Relaxed structures from a DFT study of the aqueous cleavage of the Si-Ge bond of SiH(GeH3)(OH)-GeH3 (a cluster model of SiGe) by water; 3 further explicit waters

They can include metastable forms and fragments. Learned potentials proposed many of the starting structures.

The reactants' complex (2 Ge, 16 H, 5 O and 1 Si atoms, singlet), relaxed in B3LYP-D4 in a continuum of water:
24
pbc="F F F"
O -1.578 0.653 -0.205
Si -1.057 0.481 1.369
Ge 1.141 1.377 1.694
Ge -1.101 -1.844 1.933
O -1.541 -1.58 -1.793
O -0.263 2.304 -1.786
O 2.019 0.848 -1.997
O 1.179 -1.693 -1.427
H -1.112 1.324 -0.79
H -1.995 1.205 2.275
H 1.455 1.426 3.206
H 1.271 2.811 1.135
H 2.216 0.503 1.017
H 0.093 -2.596 1.31
H -2.398 -2.523 1.44
H -1.021 -2.019 3.465
H -2.013 -2.291 -1.334
H -1.663 -0.784 -1.221
H -0.048 3.136 -1.338
H 0.604 1.825 -1.876
H 2.588 1.107 -1.255
H 1.731 -0.075 -1.776
H 1.296 -1.874 -0.482
H 0.199 -1.72 -1.563

The products' complex (2 Ge, 16 H, 5 O and 1 Si atoms, singlet), relaxed in B3LYP-D4 in a continuum of water:
24
pbc="F F F"
O 0.469 2.654 -1.105
Si -0.279 1.235 -1.483
Ge 1.313 -0.563 -1.445
Ge -2.496 -2.461 -1.164
O -1.147 -0.297 1.842
O 1.507 0.305 2.387
O -1.57 0.91 -0.515
O 2.089 2.665 1.045
H 1.066 2.678 -0.308
H -0.838 1.445 -2.839
H 0.948 -1.662 -2.467
H 1.421 -1.247 -0.066
H 2.726 -0.052 -1.815
H -1.234 -2.53 -0.289
H -2.963 -3.891 -1.497
H -2.18 -1.713 -2.469
H -0.207 -0.12 2.083
H -1.178 -1.245 1.643
H 1.765 0.287 3.323
H 2.038 -0.392 1.966
H -3.612 -1.727 -0.402
H -1.415 0.467 0.364
H 1.885 3.403 1.64
H 1.894 1.853 1.57

An intermediate (2 Ge, 16 H, 5 O and 1 Si atoms, singlet), relaxed in B3LYP-D4 in a continuum of water:
24
pbc="F F F"
O -0.55 1.517 0.256
Si 0.713 1.425 -0.825
Ge 2.638 2.525 0.067
Ge 0.277 -1.497 2.026
O -0.733 -1.962 -2.233
O 1.079 -0.158 -1.193
O -2.108 -2.004 -0.07
O -3.027 0.385 -0.199
H -0.371 1.186 1.16
H 0.184 1.996 -2.079
H 3.807 2.475 -0.937
H 2.325 4.003 0.378
H 3.085 1.835 1.371
H 1.655 -1.377 1.208
H 0.946 -2.023 3.368
H 0.269 0.051 2.455
H -0.026 -1.326 -1.966
H -0.272 -2.787 -2.451
H -1.396 -1.963 0.686
H 1.451 -0.696 -0.464
H -3.633 0.638 0.515
H -1.571 -2.066 -0.948
H -2.197 0.894 -0.036
H -2.544 -1.07 -0.086
